Relaxed structures: K6Au2IBr3

In K6Au2IBr3, every Au atom was replaced by Cu or Ag. Each began in the structure of K6Au2IBr3, and the atoms and the lattice relaxed within its symmetry.

K6Au2IBr3 (C2), relaxed in HSE06:
{"group": "C2", "cell": {"a": 8.342, "b": 14.49, "c": 8.335, "beta": 109.62}, "sites": [["Au", "2a", 0, 0.75, 0], ["Au", "2b", 0, 0.2525, 0.5], ["Br", "2a", 0, 0.0842, 0], ["Br", "2b", 0, 0.5821, 0.5], ["Br", "2b", 0, 0.916, 0.5], ["I", "2a", 0, 0.4148, 0], ["K", "4c", 0.2405, 0.9226, 0.2559], ["K", "4c", 0.2419, 0.0837, 0.7447], ["K", "4c", 0.2421, 0.744, 0.7442]]}

K6Au2IBr3 (C2), relaxed in r2SCAN+D4:
{"group": "C2", "cell": {"a": 8.184, "b": 14.214, "c": 8.177, "beta": 109.63}, "sites": [["Au", "2a", 0, 0.7497, 0], ["Au", "2b", 0, 0.2539, 0.5], ["Br", "2a", 0, 0.0844, 0], ["Br", "2b", 0, 0.5807, 0.5], ["Br", "2b", 0, 0.9157, 0.5], ["I", "2a", 0, 0.4153, 0], ["K", "4c", 0.2396, 0.9201, 0.2551], ["K", "4c", 0.2413, 0.0863, 0.7434], ["K", "4c", 0.2417, 0.7438, 0.7436]]}

K6Au2IBr3 (C2), relaxed in HISS:
{"group": "C2", "cell": {"a": 8.303, "b": 14.437, "c": 8.294, "beta": 109.66}, "sites": [["Au", "2a", 0, 0.75, 0], ["Au", "2b", 0, 0.253, 0.5], ["Br", "2a", 0, 0.0844, 0], ["Br", "2b", 0, 0.5819, 0.5], ["Br", "2b", 0, 0.9159, 0.5], ["I", "2a", 0, 0.4144, 0], ["K", "4c", 0.2402, 0.9233, 0.2559], ["K", "4c", 0.2416, 0.0831, 0.7444], ["K", "4c", 0.2418, 0.7438, 0.7438]]}

K6Cu2IBr3 (C2), relaxed in PBEsol:
{"group": "C2", "cell": {"a": 8.156, "b": 14.231, "c": 8.146, "beta": 109.82}, "sites": [["Br", "2a", 0, 0.0846, 0], ["Br", "2b", 0, 0.581, 0.5], ["Br", "2b", 0, 0.9156, 0.5], ["Cu", "2a", 0, 0.7499, 0], ["Cu", "2b", 0, 0.2534, 0.5], ["I", "2a", 0, 0.4148, 0], ["K", "4c", 0.2399, 0.9218, 0.2554], ["K", "4c", 0.2411, 0.0848, 0.7434], ["K", "4c", 0.2413, 0.7438, 0.7437]]}

K6Cu2IBr3 (C2), relaxed in r2SCAN:
{"group": "C2", "cell": {"a": 8.248, "b": 14.384, "c": 8.24, "beta": 109.78}, "sites": [["Br", "2a", 0, 0.0844, 0], ["Br", "2b", 0, 0.581, 0.5], ["Br", "2b", 0, 0.9157, 0.5], ["Cu", "2a", 0, 0.7499, 0], ["Cu", "2b", 0, 0.2532, 0.5], ["I", "2a", 0, 0.415, 0], ["K", "4c", 0.24, 0.9219, 0.2555], ["K", "4c", 0.241, 0.0847, 0.7433], ["K", "4c", 0.2414, 0.7438, 0.7438]]}

K6Cu2IBr3 (C2), relaxed in r2SCAN+D4:
{"group": "C2", "cell": {"a": 8.208, "b": 14.313, "c": 8.2, "beta": 109.8}, "sites": [["Br", "2a", 0, 0.0844, 0], ["Br", "2b", 0, 0.5808, 0.5], ["Br", "2b", 0, 0.9157, 0.5], ["Cu", "2a", 0, 0.7498, 0], ["Cu", "2b", 0, 0.2535, 0.5], ["I", "2a", 0, 0.4151, 0], ["K", "4c", 0.2398, 0.9215, 0.2553], ["K", "4c", 0.2409, 0.085, 0.743], ["K", "4c", 0.2413, 0.7438, 0.7437]]}

K6Ag2IBr3 (C2), relaxed in PBEsol:
{"group": "C2", "cell": {"a": 8.226, "b": 14.407, "c": 8.216, "beta": 109.94}, "sites": [["Ag", "2a", 0, 0.7502, 0], ["Ag", "2b", 0, 0.254, 0.5], ["Br", "2a", 0, 0.0853, 0], ["Br", "2b", 0, 0.5818, 0.5], ["Br", "2b", 0, 0.9152, 0.5], ["I", "2a", 0, 0.4132, 0], ["K", "4c", 0.2398, 0.9264, 0.2553], ["K", "4c", 0.2412, 0.7437, 0.7429], ["K", "4c", 0.2414, 0.0801, 0.744]]}

K6Ag2IBr3 (C2), relaxed in r2SCAN:
{"group": "C2", "cell": {"a": 8.312, "b": 14.54, "c": 8.303, "beta": 109.88}, "sites": [["Ag", "2a", 0, 0.7501, 0], ["Ag", "2b", 0, 0.2539, 0.5], ["Br", "2a", 0, 0.0851, 0], ["Br", "2b", 0, 0.5817, 0.5], ["Br", "2b", 0, 0.9153, 0.5], ["I", "2a", 0, 0.4136, 0], ["K", "4c", 0.2399, 0.926, 0.2555], ["K", "4c", 0.2413, 0.7437, 0.7431], ["K", "4c", 0.2413, 0.0805, 0.7437]]}

K6Ag2IBr3 (C2), relaxed in r2SCAN+D4:
{"group": "C2", "cell": {"a": 8.267, "b": 14.469, "c": 8.259, "beta": 109.89}, "sites": [["Ag", "2a", 0, 0.75, 0], ["Ag", "2b", 0, 0.2542, 0.5], ["Br", "2a", 0, 0.0852, 0], ["Br", "2b", 0, 0.5815, 0.5], ["Br", "2b", 0, 0.9151, 0.5], ["I", "2a", 0, 0.4136, 0], ["K", "4c", 0.2397, 0.9257, 0.2552], ["K", "4c", 0.2412, 0.7437, 0.7429], ["K", "4c", 0.2412, 0.0807, 0.7435]]}

K6Ag2IBr3 (C2), relaxed in HISS:
{"group": "C2", "cell": {"a": 8.4, "b": 14.726, "c": 8.39, "beta": 110.02}, "sites": [["Ag", "2a", 0, 0.7504, 0], ["Ag", "2b", 0, 0.2534, 0.5], ["Br", "2a", 0, 0.0849, 0], ["Br", "2b", 0, 0.5826, 0.5], ["Br", "2b", 0, 0.9157, 0.5], ["I", "2a", 0, 0.4127, 0], ["K", "4c", 0.2403, 0.9297, 0.256], ["K", "4c", 0.2413, 0.7437, 0.743], ["K", "4c", 0.2415, 0.0768, 0.7445]]}

K6Cu2IBr3 (C2), held on the lattice of K6Au2IBr3, relaxed in HSE06:
{"group": "C2", "cell": {"a": 8.343, "b": 14.489, "c": 8.335, "beta": 109.61}, "sites": [["Br", "2a", 0, 0.0844, 0], ["Br", "2b", 0, 0.5819, 0.5], ["Br", "2b", 0, 0.9158, 0.5], ["Cu", "2a", 0, 0.7501, 0], ["Cu", "2b", 0, 0.2526, 0.5], ["I", "2a", 0, 0.4144, 0], ["K", "4c", 0.2404, 0.9243, 0.2558], ["K", "4c", 0.2414, 0.0822, 0.7441], ["K", "4c", 0.2416, 0.7439, 0.7439]]}

K6Cu2IBr3 (C2), held on the lattice of K6Au2IBr3, relaxed in PBEsol:
{"group": "C2", "cell": {"a": 8.151, "b": 14.157, "c": 8.141, "beta": 109.63}, "sites": [["Br", "2a", 0, 0.0846, 0], ["Br", "2b", 0, 0.5808, 0.5], ["Br", "2b", 0, 0.9156, 0.5], ["Cu", "2a", 0, 0.7498, 0], ["Cu", "2b", 0, 0.2536, 0.5], ["I", "2a", 0, 0.4149, 0], ["K", "4c", 0.2398, 0.9216, 0.2552], ["K", "4c", 0.241, 0.0849, 0.7433], ["K", "4c", 0.2413, 0.7438, 0.7437]]}

K6Cu2IBr3 (C2), held on the lattice of K6Au2IBr3, relaxed in r2SCAN:
{"group": "C2", "cell": {"a": 8.227, "b": 14.285, "c": 8.219, "beta": 109.63}, "sites": [["Br", "2a", 0, 0.0845, 0], ["Br", "2b", 0, 0.5808, 0.5], ["Br", "2b", 0, 0.9156, 0.5], ["Cu", "2a", 0, 0.7498, 0], ["Cu", "2b", 0, 0.2535, 0.5], ["I", "2a", 0, 0.4151, 0], ["K", "4c", 0.2398, 0.9216, 0.2553], ["K", "4c", 0.2409, 0.085, 0.7431], ["K", "4c", 0.2413, 0.7438, 0.7438]]}

K6Cu2IBr3 (C2), held on the lattice of K6Au2IBr3, relaxed in r2SCAN+D4:
{"group": "C2", "cell": {"a": 8.184, "b": 14.214, "c": 8.177, "beta": 109.64}, "sites": [["Br", "2a", 0, 0.0845, 0], ["Br", "2b", 0, 0.5806, 0.5], ["Br", "2b", 0, 0.9156, 0.5], ["Cu", "2a", 0, 0.7497, 0], ["Cu", "2b", 0, 0.2538, 0.5], ["I", "2a", 0, 0.4152, 0], ["K", "4c", 0.2397, 0.9212, 0.2551], ["K", "4c", 0.2408, 0.0853, 0.7428], ["K", "4c", 0.2412, 0.7437, 0.7436]]}
